Relaxed structures from a DFT study of one Cr atom on free-standing monolayer 1H-MoS2 with Re in place of one Mo

They can include metastable forms and reference structures, such as a clean host or a free molecule. Learned potentials proposed many of the starting structures, and made any amorphous part.

A slab (CrMo26ReS54, net moment 1 μB), relaxed in r2SCAN+rVV10:
82
Lattice="14.2758 8.2421 0 -14.2758 8.2421 0 0 0 17" pbc="T T F"
S 3.207 1.852 6.188
S -1.577 4.549 6.193
S -7.939 4.587 6.187
S -4.755 4.57 6.187
S 1.596 4.583 6.18
S 4.764 4.594 6.186
S 7.932 4.581 6.184
S -9.509 7.334 6.18
S -6.338 7.321 6.179
S -3.164 7.312 6.182
S 0.003 7.316 6.187
S 3.17 7.336 6.179
S 6.339 7.336 6.18
S 9.509 7.329 6.196
S 12.652 7.305 6.197
S -7.915 10.072 6.186
S -4.753 10.065 6.18
S -1.584 10.069 6.185
S 1.58 10.082 6.187
S 4.75 10.089 6.181
S 7.928 10.079 6.185
S 11.103 10.063 6.199
S -3.175 12.814 6.196
S -0.01 12.827 6.198
S 3.15 12.845 6.193
S 0.033 1.764 6.281
S -12.732 7.389 6.28
Mo 4.785 2.763 7.745
Mo -9.524 5.508 7.747
Mo -6.343 5.495 7.738
Mo -3.166 5.483 7.742
Mo 0.007 5.483 7.747
Mo 3.168 5.512 7.741
Mo 6.347 5.506 7.738
Mo 9.509 5.491 7.748
Mo -7.918 8.231 7.741
Mo -4.752 8.232 7.736
Mo -1.584 8.234 7.738
Mo 1.587 8.245 7.738
Mo 7.918 8.247 7.741
Mo 4.752 8.254 7.736
Mo -6.334 10.987 7.738
Mo -3.175 10.977 7.741
Mo -0.007 10.989 7.748
Mo 3.165 11.002 7.741
Mo 6.338 10.996 7.738
Mo 9.513 10.984 7.748
Mo -1.602 2.736 7.762
Mo 1.673 2.787 7.754
Mo 11.086 8.236 7.763
Re 14.133 8.159 7.789
Mo -11.026 8.298 7.754
Mo -1.601 13.726 7.763
Mo 1.568 13.73 7.762
S 0.026 1.838 9.32
S 3.228 1.864 9.319
S -7.933 4.583 9.293
S -4.76 4.58 9.297
S -1.583 4.573 9.306
S 1.599 4.602 9.317
S 4.768 4.602 9.295
S 7.924 4.576 9.296
S -12.671 7.346 9.321
S -9.491 7.327 9.316
S -6.333 7.321 9.296
S -3.167 7.317 9.294
S 0.002 7.324 9.293
S 3.173 7.34 9.296
S 6.334 7.336 9.295
S 9.485 7.322 9.305
S -7.907 10.072 9.295
S -4.756 10.06 9.295
S -1.59 10.061 9.299
S 1.586 10.073 9.297
S 4.752 10.084 9.294
S 7.917 10.078 9.299
S 11.084 10.078 9.32
S -3.193 12.796 9.305
S -0.006 12.803 9.32
S 3.168 12.828 9.305
S 12.596 7.273 9.4
Cr 14.247 8.226 10.821

A slab (CrMo26ReS54, net moment 1 μB), relaxed in r2SCAN+rVV10:
82
Lattice="14.2758 8.2421 0 -14.2758 8.2421 0 0 0 17" pbc="T T F"
S 3.176 1.84 6.257
S 0.016 1.871 6.259
S -4.759 4.563 6.268
S -1.583 4.58 6.267
S 1.59 4.593 6.257
S 4.758 4.583 6.256
S -12.696 7.328 6.272
S -9.525 7.323 6.252
S -6.35 7.318 6.252
S -3.179 7.32 6.256
S -0.004 7.334 6.251
S 3.171 7.333 6.251
S 6.343 7.328 6.267
S 9.511 7.314 6.304
S -7.936 10.068 6.251
S -4.767 10.066 6.257
S -1.602 10.073 6.258
S 1.582 10.079 6.252
S 4.76 10.076 6.258
S 7.931 10.064 6.277
S 11.117 10.052 6.325
S -6.35 12.813 6.268
S -3.195 12.811 6.259
S -0.009 12.821 6.266
S 3.168 12.822 6.255
S 6.343 12.814 6.26
S 12.74 7.37 6.376
Re 0.114 0.12 7.832
Mo 4.76 2.749 7.81
Mo -1.539 2.77 7.838
Mo 1.598 2.77 7.822
Mo -6.349 5.494 7.813
Mo -3.173 5.495 7.819
Mo 0.001 5.511 7.813
Mo 3.173 5.506 7.81
Mo 6.336 5.491 7.819
Mo -11.098 8.245 7.813
Mo -7.936 8.236 7.806
Mo -4.768 8.235 7.81
Mo -1.593 8.242 7.809
Mo 1.584 8.247 7.805
Mo 4.749 8.243 7.813
Mo 7.907 8.24 7.841
Mo -6.357 10.975 7.813
Mo -3.189 10.982 7.822
Mo -0.01 10.98 7.811
Mo 3.173 10.994 7.81
Mo 6.341 10.987 7.823
Mo 9.498 10.991 7.841
Mo -4.77 13.704 7.84
Mo -1.621 13.666 7.832
Mo 1.589 13.72 7.82
Mo 4.753 13.733 7.81
Mo 11.046 8.22 7.879
S -3.162 1.907 9.425
S 0.037 1.879 9.406
S -7.938 4.583 9.369
S -4.768 4.594 9.377
S -1.575 4.609 9.376
S 1.594 4.604 9.37
S 4.75 4.578 9.368
S -12.668 7.326 9.372
S -9.518 7.324 9.365
S -6.354 7.324 9.365
S -3.178 7.329 9.367
S -0.001 7.34 9.364
S 3.163 7.334 9.366
S 6.312 7.319 9.379
S 9.432 7.267 9.441
S -11.087 10.081 9.37
S -7.94 10.062 9.365
S -4.773 10.057 9.37
S -1.594 10.063 9.367
S 1.583 10.073 9.362
S 4.747 10.074 9.37
S 7.911 10.076 9.39
S -6.372 12.79 9.377
S -3.192 12.791 9.405
S 0.004 12.796 9.372
S 3.175 12.817 9.37
S -1.453 15.551 9.384
Cr 11.142 8.201 10.749

A slab (CrMo26ReS54, net moment 1 μB), relaxed in r2SCAN+rVV10:
82
Lattice="14.2758 8.2421 0 -14.2758 8.2421 0 0 0 17" pbc="T T F"
S -3.199 1.851 6.105
S 1.576 4.549 6.114
S -7.94 4.583 6.113
S -4.766 4.593 6.106
S -1.592 4.578 6.104
S 4.757 4.575 6.106
S 7.941 4.588 6.115
S -9.509 7.328 6.115
S -6.339 7.335 6.105
S -3.172 7.332 6.104
S -0.003 7.316 6.11
S 3.165 7.312 6.107
S 6.335 7.324 6.105
S 9.505 7.33 6.104
S -11.101 10.069 6.111
S -7.923 10.08 6.107
S -4.745 10.09 6.114
S -1.583 10.077 6.115
S 1.584 10.067 6.115
S 4.745 10.072 6.113
S 7.912 10.075 6.109
S -3.146 12.846 6.138
S 3.163 12.822 6.137
S 1.607 15.544 6.129
S -0.024 1.766 6.175
S 12.722 7.363 6.192
S 0.007 12.832 6.151
Mo 1.59 2.726 7.677
Mo -4.781 2.762 7.663
Mo -1.645 2.773 7.676
Mo -9.516 5.496 7.679
Mo -6.348 5.505 7.662
Mo -3.171 5.505 7.663
Mo -0.007 5.482 7.666
Mo 3.166 5.48 7.663
Mo 6.341 5.496 7.663
Mo 9.521 5.509 7.679
Mo -11.089 8.246 7.666
Mo -7.919 8.248 7.663
Mo -1.589 8.237 7.665
Mo 1.584 8.229 7.665
Mo 4.749 8.234 7.664
Mo 7.918 8.236 7.665
Mo -4.753 8.251 7.663
Mo 11.037 8.287 7.662
Mo -9.512 10.989 7.664
Mo -6.339 10.997 7.666
Mo -3.162 10.999 7.678
Mo 0.003 10.974 7.67
Mo 3.167 10.982 7.679
Mo 6.333 10.99 7.666
Mo -1.573 13.741 7.716
Mo 1.6 13.736 7.716
Re 0.102 16.417 7.717
S -0.023 1.803 9.213
S -7.926 4.579 9.223
S -4.766 4.595 9.217
S -1.596 4.59 9.232
S 1.58 4.561 9.223
S 4.757 4.578 9.219
S 7.928 4.584 9.222
S -9.495 7.335 9.226
S -6.337 7.334 9.22
S -3.175 7.33 9.221
S -0.003 7.316 9.218
S 3.167 7.31 9.219
S 6.333 7.323 9.221
S 9.495 7.337 9.237
S -11.088 10.081 9.233
S -7.923 10.079 9.22
S -4.755 10.08 9.223
S -1.587 10.059 9.23
S 1.587 10.05 9.231
S 4.755 10.062 9.225
S 7.913 10.075 9.218
S 11.059 10.097 9.232
S -3.179 12.828 9.25
S -12.644 7.318 9.316
S 12.693 7.376 9.261
S 0.006 12.792 9.29
S 3.195 12.804 9.251
Cr -0.019 14.659 10.896

A slab (CrMo26ReS54, net moment 5 μB), relaxed in r2SCAN+rVV10:
82
Lattice="14.2758 8.2421 0 -14.2758 8.2421 0 0 0 17" pbc="T T F"
S -3.184 1.837 6.114
S 3.181 1.837 6.114
S -4.765 4.584 6.11
S -1.588 4.565 6.117
S 1.585 4.565 6.117
S 4.763 4.583 6.11
S 7.94 4.584 6.12
S -9.515 7.329 6.117
S -6.344 7.329 6.111
S -3.174 7.321 6.11
S -0.001 7.317 6.114
S 3.171 7.321 6.11
S 6.342 7.328 6.111
S 9.513 7.329 6.116
S -7.922 10.077 6.113
S -4.75 10.08 6.118
S -1.591 10.067 6.117
S 1.589 10.067 6.117
S 4.748 10.08 6.118
S 7.919 10.077 6.114
S -3.154 12.832 6.144
S 3.152 12.831 6.144
S 6.333 12.826 6.12
S -0.001 1.801 6.156
S -0.001 12.822 6.152
S -1.566 15.574 6.178
S 1.565 15.572 6.177
Re 0.001 0.008 7.717
Mo -1.606 2.745 7.682
Mo 1.603 2.744 7.682
Mo -4.77 2.755 7.668
Mo 4.768 2.755 7.668
Mo -9.52 5.504 7.684
Mo -6.348 5.498 7.668
Mo -3.174 5.492 7.667
Mo -0.001 5.485 7.67
Mo 3.172 5.492 7.667
Mo 6.346 5.498 7.667
Mo 9.517 5.504 7.683
Mo -7.925 8.244 7.669
Mo -4.757 8.241 7.667
Mo -1.59 8.232 7.668
Mo 1.588 8.232 7.668
Mo 4.755 8.241 7.667
Mo 7.923 8.243 7.67
Mo -11.073 8.262 7.67
Mo 11.069 8.263 7.669
Mo -6.339 10.991 7.671
Mo -3.17 10.989 7.683
Mo -0.001 10.961 7.669
Mo 3.168 10.988 7.683
Mo 6.337 10.991 7.671
Mo -1.578 13.722 7.721
Mo 1.577 13.722 7.721
S -3.198 1.845 9.235
S -0.001 1.837 9.239
S 3.195 1.845 9.235
S -7.929 4.581 9.227
S -4.764 4.586 9.223
S -1.591 4.579 9.227
S 1.589 4.578 9.227
S 4.762 4.585 9.223
S 7.927 4.581 9.226
S -9.501 7.336 9.236
S -6.341 7.327 9.223
S -3.175 7.32 9.223
S -0.001 7.318 9.221
S 3.173 7.319 9.223
S 6.339 7.327 9.223
S 9.499 7.336 9.236
S -7.923 10.077 9.223
S -4.76 10.07 9.228
S -1.59 10.051 9.231
S 1.588 10.05 9.231
S 4.758 10.069 9.228
S 7.92 10.077 9.223
S -12.684 7.354 9.272
S 12.682 7.355 9.271
S -3.186 12.814 9.253
S -0.001 12.781 9.296
S 3.184 12.813 9.253
Cr -0.002 14.651 10.89

A slab (CrMo26ReS54, net moment 1 μB), relaxed in r2SCAN+rVV10:
82
Lattice="14.2758 8.2421 0 -14.2758 8.2421 0 0 0 17" pbc="T T F"
S -0.001 2.007 6.643
S -1.603 4.618 6.737
S 1.6 4.618 6.737
S -4.757 4.566 6.761
S 4.755 4.566 6.761
S -9.534 7.314 6.821
S -6.338 7.318 6.758
S -3.164 7.346 6.765
S 3.162 7.346 6.765
S 6.336 7.318 6.758
S 9.531 7.314 6.821
S -0.001 7.357 6.769
S -11.092 10.02 6.8
S 11.09 10.02 6.8
S -7.933 10.07 6.767
S -4.75 10.082 6.781
S -1.566 10.107 6.824
S 1.563 10.107 6.824
S 4.747 10.082 6.781
S 7.931 10.07 6.767
S -6.337 12.816 6.778
S 6.334 12.816 6.778
S -3.132 12.837 6.876
S 3.13 12.837 6.876
S -1.617 15.512 6.892
S 1.615 15.512 6.892
S -0.001 12.87 6.962
Re -0.001 0.166 8.054
Mo -1.595 2.789 8.285
Mo 1.593 2.789 8.285
Mo -6.337 5.485 8.319
Mo -3.175 5.506 8.311
Mo -0.001 5.511 8.303
Mo 3.173 5.506 8.311
Mo 6.334 5.485 8.319
Mo -7.906 8.238 8.324
Mo -4.757 8.237 8.321
Mo -1.586 8.246 8.343
Mo 1.583 8.247 8.343
Mo 4.755 8.237 8.321
Mo 7.904 8.237 8.324
Mo -9.519 10.983 8.329
Mo -6.353 10.983 8.331
Mo 6.351 10.983 8.331
Mo 9.517 10.983 8.329
Mo -9.49 5.477 8.375
Mo 9.487 5.477 8.375
Mo -11.078 8.211 8.433
Mo 11.076 8.211 8.433
Mo -3.185 10.968 8.373
Mo -0.001 10.989 8.429
Mo 3.183 10.968 8.374
Mo -1.624 13.722 8.536
Mo 1.622 13.722 8.537
S -0.001 1.85 9.807
S -3.161 1.863 9.893
S 3.159 1.863 9.893
S -7.89 4.56 9.901
S -4.75 4.579 9.874
S -1.586 4.596 9.859
S 1.584 4.596 9.859
S 4.747 4.579 9.874
S 7.888 4.56 9.901
S -9.414 7.32 9.916
S -6.326 7.313 9.877
S -3.178 7.32 9.881
S -0.001 7.314 9.887
S 3.176 7.32 9.881
S 6.323 7.313 9.877
S 9.411 7.32 9.916
S -4.788 10.045 9.898
S -1.606 10.04 9.94
S 1.604 10.04 9.94
S 4.786 10.045 9.898
S -7.935 10.069 9.885
S 7.932 10.069 9.885
S -3.265 12.736 9.969
S 3.263 12.736 9.969
S -0.001 12.783 10.047
Cr -0.002 16.06 10.312
S -12.209 7.095 10.357
S 12.207 7.095 10.356

A slab (CrMo26ReS54, net moment 5 μB), relaxed in r2SCAN+rVV10:
82
Lattice="14.2758 8.2421 0 -14.2758 8.2421 0 0 0 17" pbc="T T F"
S 1.586 4.569 6.343
S 4.773 4.581 6.344
S -12.67 7.321 6.346
S -9.5 7.319 6.332
S -6.334 7.322 6.339
S -3.168 7.313 6.345
S 0.005 7.311 6.339
S 3.186 7.314 6.34
S -11.096 10.075 6.336
S -7.917 10.077 6.337
S -4.755 10.075 6.343
S -1.581 10.07 6.341
S 1.603 10.057 6.333
S 4.768 10.07 6.35
S 0.024 12.802 6.339
S 6.349 12.814 6.349
S -0.033 1.837 6.371
S -1.591 4.548 6.376
S -4.749 4.561 6.366
S 7.953 4.597 6.376
S 6.371 7.326 6.368
S 7.949 10.063 6.383
S -3.207 12.836 6.363
S 3.161 12.827 6.362
S 9.603 7.358 6.501
S 11.113 9.995 6.497
S 12.678 7.359 6.573
Mo 1.588 2.74 7.899
Mo -9.511 5.496 7.902
Mo -6.344 5.498 7.905
Mo -3.168 5.495 7.918
Mo 0.006 5.489 7.906
Mo 3.176 5.483 7.898
Mo 6.346 5.489 7.919
Mo -11.071 8.238 7.889
Mo -7.921 8.241 7.892
Mo -4.752 8.241 7.898
Mo -1.579 8.233 7.894
Mo 1.596 8.228 7.893
Mo 4.76 8.236 7.906
Re -14.163 8.258 7.888
Mo -9.507 10.988 7.893
Mo -6.341 10.985 7.906
Mo -3.171 10.985 7.902
Mo 0.028 10.962 7.892
Mo 3.174 10.98 7.902
Mo 6.344 10.99 7.916
Mo -1.551 13.647 7.896
Mo 1.577 13.748 7.923
Mo -4.77 2.764 7.956
Mo -1.583 2.754 7.976
Mo 7.919 8.245 7.957
Mo -4.763 13.726 7.978
Mo 11.119 8.242 8.199
S -11.083 10.075 9.448
S -1.576 10.058 9.446
S 0.021 1.79 9.466
S -7.932 4.585 9.463
S -4.768 4.615 9.484
S -1.572 4.612 9.491
S 1.592 4.567 9.458
S 4.754 4.566 9.46
S -9.497 7.327 9.455
S -6.34 7.333 9.454
S -3.165 7.336 9.459
S 0.009 7.324 9.453
S 3.173 7.312 9.455
S 6.316 7.316 9.484
S -12.651 7.359 9.514
S 1.6 10.049 9.456
S -7.928 10.067 9.453
S -4.752 10.067 9.458
S 4.753 10.069 9.463
S 7.907 10.089 9.502
S -6.369 12.791 9.492
S -3.149 12.804 9.483
S 0.002 12.762 9.525
S 3.175 12.82 9.457
S -3.2 1.96 9.565
S 9.405 7.287 9.562
Cr -0.601 15.009 9.974
S 11.962 7.769 10.668

A slab (CrMo26ReS54, net moment 1 μB), relaxed in r2SCAN+rVV10:
82
Lattice="14.2758 8.2421 0 -14.2758 8.2421 0 0 0 17" pbc="T T F"
S -3.378 12.702 6.848
S 3.375 12.702 6.849
S -3.156 1.844 6.943
S 3.154 1.844 6.943
S -0.001 2.059 6.86
S -7.854 4.543 6.934
S 7.851 4.543 6.934
S -4.733 4.58 6.938
S 4.731 4.58 6.938
S -1.596 4.661 6.937
S 1.594 4.661 6.937
S -9.527 7.304 6.948
S -6.366 7.303 6.939
S -3.19 7.349 6.94
S 3.188 7.349 6.94
S 6.364 7.303 6.939
S 9.524 7.304 6.948
S -0.001 7.37 6.944
S -4.829 10.022 6.936
S 4.827 10.022 6.936
S -7.974 10.051 6.944
S -1.607 10.081 6.946
S 1.604 10.081 6.946
S 7.972 10.052 6.944
S -0.001 12.848 7.006
S -1.542 15.571 7.006
S 1.539 15.572 7.006
Re -0.002 0.472 8.501
Mo -4.729 2.754 8.501
Mo -1.577 2.849 8.501
Mo 1.575 2.849 8.501
Mo 4.727 2.754 8.5
Mo -6.311 5.476 8.501
Mo -3.178 5.532 8.501
Mo 3.176 5.532 8.501
Mo 6.309 5.477 8.5
Mo -0.001 5.554 8.501
Mo -7.951 8.216 8.5
Mo -4.797 8.219 8.501
Mo 4.795 8.219 8.501
Mo 7.949 8.216 8.5
Mo -11.096 8.258 8.5
Mo -1.605 8.262 8.501
Mo 1.603 8.262 8.501
Mo 11.093 8.258 8.5
Mo -3.266 10.935 8.5
Mo 3.264 10.935 8.5
Mo -6.4 10.959 8.5
Mo -0.001 10.961 8.5
Mo 6.397 10.959 8.5
Mo -1.983 13.514 8.499
Mo 1.98 13.514 8.5
Mo -4.852 13.677 8.5
Mo 4.85 13.677 8.5
Cr -0.001 14.648 8.499
S -0.001 12.849 9.993
S -1.541 15.572 9.993
S 1.538 15.572 9.993
S -3.156 1.843 10.058
S 3.154 1.844 10.058
S -0.001 2.058 10.141
S -7.854 4.543 10.066
S 7.852 4.543 10.066
S -4.733 4.58 10.063
S 4.731 4.58 10.063
S -1.597 4.661 10.064
S 1.594 4.661 10.065
S -9.527 7.304 10.052
S -6.366 7.303 10.061
S -3.19 7.349 10.062
S 3.188 7.349 10.062
S 6.364 7.303 10.061
S 9.525 7.303 10.052
S -0.001 7.37 10.058
S -4.829 10.022 10.065
S 4.827 10.022 10.065
S -7.974 10.051 10.057
S -1.607 10.081 10.054
S 1.604 10.081 10.054
S 7.972 10.051 10.057
S -3.377 12.703 10.151
S 3.375 12.702 10.152

A slab (CrMo26ReS54, net moment 3 μB), relaxed in r2SCAN+rVV10:
82
Lattice="14.2758 8.2421 0 -14.2758 8.2421 0 0 0 17" pbc="T T F"
S -0.031 2.128 6.747
S 12.529 7.232 6.807
S 1.818 15.398 6.755
S 3.155 1.823 6.946
S -4.764 4.581 6.933
S -1.615 4.624 6.946
S 1.594 4.624 6.936
S 4.752 4.578 6.921
S 7.921 4.574 6.923
S -9.477 7.311 6.936
S -6.338 7.32 6.927
S -3.178 7.341 6.929
S -0.006 7.342 6.929
S 3.17 7.337 6.927
S 6.335 7.32 6.924
S 9.488 7.325 6.935
S -7.936 10.069 6.921
S -4.77 10.069 6.924
S -1.589 10.073 6.932
S 1.585 10.069 6.933
S 4.768 10.063 6.929
S 7.929 10.072 6.931
S -3.189 12.797 6.935
S 3.195 12.776 6.946
S 6.354 12.809 6.929
S -3.18 1.841 6.959
S 0.004 12.808 6.96
Cr 0.081 0.056 7.397
Mo 4.755 2.746 8.476
Mo -4.771 2.754 8.495
Mo -1.611 2.799 8.503
Mo 1.575 2.802 8.488
Mo -6.344 5.491 8.489
Mo -3.191 5.523 8.494
Mo -0.006 5.527 8.493
Mo 3.178 5.514 8.485
Mo 6.336 5.488 8.48
Mo 9.498 5.484 8.487
Mo -11.062 8.207 8.488
Mo -7.914 8.237 8.485
Mo -4.764 8.246 8.485
Mo -1.592 8.249 8.49
Mo 1.583 8.245 8.49
Mo 4.759 8.237 8.486
Mo 7.91 8.234 8.487
Mo 11.054 8.242 8.497
Mo -6.355 10.986 8.48
Mo -3.19 10.975 8.486
Mo -0.001 10.975 8.496
Mo 3.187 10.96 8.494
Mo 6.348 10.982 8.49
Mo -1.61 13.692 8.498
Mo 1.615 13.688 8.505
Mo 4.782 13.717 8.493
Re 0.033 0.024 9.548
S 3.172 1.832 10.013
S -1.616 4.635 10.049
S 1.6 4.628 10.045
S 4.757 4.574 10.038
S 7.915 4.57 10.04
S -9.47 7.315 10.046
S -6.338 7.324 10.045
S -3.182 7.346 10.05
S 3.174 7.334 10.046
S 6.333 7.313 10.043
S 9.471 7.318 10.047
S -7.937 10.075 10.037
S -4.777 10.071 10.043
S -1.598 10.07 10.048
S 7.923 10.066 10.048
S 11.079 10.085 10.042
S -3.203 12.785 10.047
S -0.003 12.793 10.045
S 3.205 12.769 10.05
S -4.768 4.586 10.052
S -0.005 7.345 10.052
S 1.588 10.062 10.053
S 4.771 10.056 10.05
S 6.358 12.809 10.051
S 12.469 7.199 10.195
S 1.846 15.412 10.248
S -0.005 2.142 10.253

A slab (CrMo26ReS54, net moment 5 μB), relaxed in r2SCAN+rVV10:
82
Lattice="14.2758 8.2421 0 -14.2758 8.2421 0 0 0 17" pbc="T T F"
S -0.034 2.123 6.75
S 1.821 15.394 6.75
S 12.524 7.231 6.807
S 3.153 1.821 6.947
S -4.766 4.58 6.934
S -1.618 4.622 6.947
S 1.591 4.622 6.937
S 4.75 4.577 6.923
S 7.919 4.573 6.925
S -9.478 7.31 6.937
S -6.34 7.319 6.929
S -3.181 7.34 6.931
S -0.008 7.34 6.931
S 3.168 7.335 6.929
S 6.333 7.318 6.926
S 9.485 7.323 6.938
S -7.938 10.068 6.923
S -4.773 10.068 6.926
S -1.592 10.072 6.933
S 1.583 10.067 6.934
S 4.765 10.061 6.931
S 7.926 10.07 6.933
S -3.192 12.795 6.938
S 3.193 12.773 6.947
S 6.353 12.808 6.931
S -3.184 1.84 6.961
S 0.001 12.807 6.961
Cr 0.082 0.048 7.392
Mo 4.753 2.745 8.477
Mo -1.615 2.797 8.504
Mo 1.572 2.801 8.488
Mo -6.347 5.49 8.491
Mo -3.194 5.521 8.495
Mo -0.008 5.525 8.494
Mo 3.175 5.512 8.486
Mo 6.334 5.487 8.482
Mo 9.496 5.483 8.489
Mo -11.065 8.204 8.488
Mo -7.915 8.236 8.486
Mo -4.766 8.244 8.487
Mo -1.594 8.248 8.491
Mo 1.581 8.244 8.491
Mo 4.757 8.236 8.487
Mo 7.907 8.233 8.489
Mo 11.051 8.242 8.499
Mo -6.358 10.985 8.482
Mo -3.193 10.974 8.489
Mo -0.003 10.974 8.497
Mo 3.184 10.958 8.495
Mo 6.345 10.98 8.491
Mo 9.502 10.995 8.497
Mo -1.613 13.693 8.499
Mo 1.614 13.688 8.504
Mo 4.78 13.715 8.494
Re 0.033 0.019 9.543
S 3.169 1.83 10.013
S 1.597 4.625 10.046
S 4.753 4.572 10.039
S 7.913 4.569 10.043
S -9.472 7.313 10.046
S -6.341 7.323 10.047
S 3.171 7.332 10.047
S 6.33 7.312 10.045
S 9.469 7.317 10.049
S -7.94 10.073 10.039
S -4.779 10.069 10.045
S -1.599 10.069 10.05
S 7.92 10.065 10.05
S 11.076 10.084 10.044
S -3.205 12.784 10.049
S -0.005 12.793 10.044
S -4.77 4.585 10.054
S -1.618 4.632 10.05
S -3.184 7.345 10.052
S -0.007 7.343 10.053
S 1.585 10.061 10.054
S 4.768 10.055 10.052
S 3.202 12.768 10.05
S 6.355 12.807 10.053
S -0.008 2.136 10.25
S 12.468 7.199 10.196
S 1.846 15.41 10.25

A slab (CrMo26ReS54, net moment 3 μB), relaxed in r2SCAN+rVV10:
82
Lattice="14.2758 8.2421 0 -14.2758 8.2421 0 0 0 17" pbc="T T F"
S 1.575 4.547 6.194
S -4.767 4.593 6.186
S -1.599 4.581 6.18
S 4.753 4.568 6.187
S 7.937 4.586 6.187
S -9.512 7.327 6.196
S -6.342 7.335 6.181
S -3.172 7.335 6.179
S -0.005 7.314 6.187
S 3.162 7.31 6.182
S 6.336 7.319 6.179
S 9.508 7.332 6.18
S -11.105 10.061 6.199
S -7.93 10.077 6.185
S -4.751 10.087 6.182
S -1.582 10.08 6.188
S 1.582 10.067 6.185
S 4.751 10.063 6.181
S 7.913 10.07 6.186
S 11.067 10.092 6.188
S -3.152 12.843 6.194
S 0.008 12.825 6.199
S 3.173 12.812 6.196
S 6.341 12.821 6.184
S 1.622 15.545 6.196
S -0.035 1.762 6.282
S 12.73 7.388 6.282
Mo -6.349 5.505 7.738
Mo -3.171 5.51 7.742
Mo -0.01 5.481 7.747
Mo 3.164 5.481 7.742
Mo 6.341 5.493 7.739
Mo 9.523 5.507 7.748
Mo -7.92 8.245 7.742
Mo -1.589 8.243 7.739
Mo 1.582 8.232 7.739
Mo 4.75 8.23 7.736
Mo 7.917 8.229 7.742
Mo -4.754 8.253 7.736
Mo -9.515 10.982 7.748
Mo -6.341 10.995 7.739
Mo -3.167 11 7.742
Mo 0.005 10.988 7.749
Mo 3.173 10.975 7.742
Mo 6.332 10.985 7.738
Mo 9.488 11.004 7.745
Mo 4.765 13.731 7.748
Mo 1.599 2.734 7.762
Mo -1.676 2.786 7.754
Mo -11.088 8.234 7.764
Mo 11.024 8.297 7.754
Mo -1.57 13.729 7.763
Mo 1.599 13.724 7.764
Re 0.143 16.399 7.79
S -0.028 1.836 9.319
S -4.77 4.6 9.295
S -1.602 4.601 9.317
S 1.581 4.571 9.305
S 4.758 4.578 9.297
S 7.93 4.582 9.294
S -9.487 7.32 9.305
S -6.336 7.334 9.295
S -3.175 7.339 9.297
S -0.004 7.322 9.294
S 3.165 7.314 9.294
S 6.331 7.319 9.297
S 9.489 7.325 9.317
S 12.669 7.344 9.321
S -11.086 10.076 9.32
S -7.92 10.076 9.299
S -4.754 10.083 9.294
S -1.588 10.071 9.297
S 1.588 10.059 9.299
S 4.754 10.058 9.295
S 7.905 10.07 9.295
S 11.045 10.105 9.319
S -3.171 12.826 9.306
S 0.004 12.802 9.321
S 3.191 12.794 9.305
S 6.35 12.816 9.296
S 1.678 15.513 9.401
Cr 0.027 16.467 10.821

A slab (CrMo26ReS54, net moment 1 μB), relaxed in r2SCAN+rVV10:
82
Lattice="14.2758 8.2421 0 -14.2758 8.2421 0 0 0 17" pbc="T T F"
S -0.019 1.836 6.43
S -4.755 4.559 6.398
S -1.596 4.557 6.402
S 1.58 4.572 6.387
S 4.757 4.573 6.378
S -9.494 7.31 6.369
S -6.33 7.315 6.372
S -3.165 7.318 6.386
S -0.005 7.318 6.39
S 3.164 7.323 6.38
S 6.345 7.319 6.385
S 9.541 7.327 6.441
S -11.104 10.065 6.386
S -7.927 10.072 6.374
S -4.75 10.077 6.384
S -1.58 10.079 6.404
S 1.57 10.077 6.401
S 4.754 10.065 6.385
S 7.934 10.063 6.401
S -6.333 12.825 6.395
S -3.147 12.85 6.446
S 3.162 12.804 6.397
S 6.349 12.807 6.382
S 1.631 15.518 6.391
S 11.092 10.04 6.454
S -0.031 12.836 6.455
S 12.763 7.382 6.605
Mo -6.343 5.489 7.938
Mo 3.171 5.492 7.936
Mo 6.338 5.486 7.94
Mo -11.062 8.216 7.936
Mo -7.914 8.233 7.926
Mo -4.755 8.237 7.934
Mo -1.587 8.236 7.948
Mo 1.582 8.234 7.945
Mo 4.751 8.232 7.938
Re -14.068 8.291 7.922
Mo -9.514 10.984 7.934
Mo -6.346 10.983 7.937
Mo 6.34 10.979 7.945
Mo 4.769 13.726 7.938
Mo -1.629 2.758 7.988
Mo 1.585 2.761 7.957
Mo -3.174 5.494 7.951
Mo -0.003 5.489 7.95
Mo 7.911 8.231 7.959
Mo -3.176 10.978 7.959
Mo -0.004 10.982 7.98
Mo 3.174 10.974 7.95
Mo 9.501 10.986 7.978
Mo -4.771 13.727 7.985
Mo 1.599 13.708 7.977
Mo 11.054 8.251 8.058
Mo -1.598 13.725 8.061
S -4.77 4.59 9.511
S -1.594 4.603 9.522
S 1.595 4.591 9.505
S 4.754 4.569 9.492
S -9.477 7.315 9.49
S -6.338 7.322 9.489
S -3.177 7.327 9.501
S -0.001 7.32 9.503
S 3.169 7.318 9.496
S 6.319 7.311 9.502
S -11.085 10.066 9.492
S -7.929 10.063 9.487
S -4.771 10.057 9.498
S -1.594 10.054 9.519
S 1.593 10.054 9.514
S 4.758 10.057 9.501
S 7.904 10.067 9.517
S -6.37 12.8 9.51
S -3.215 12.763 9.55
S 3.203 12.794 9.51
S 6.349 12.814 9.496
S -3.208 1.858 9.568
S -0.001 1.923 9.588
S -12.583 7.285 9.551
S 9.433 7.31 9.554
S 0.018 12.797 9.562
S 12.361 7.144 9.874
Cr -0.125 16.398 10.631
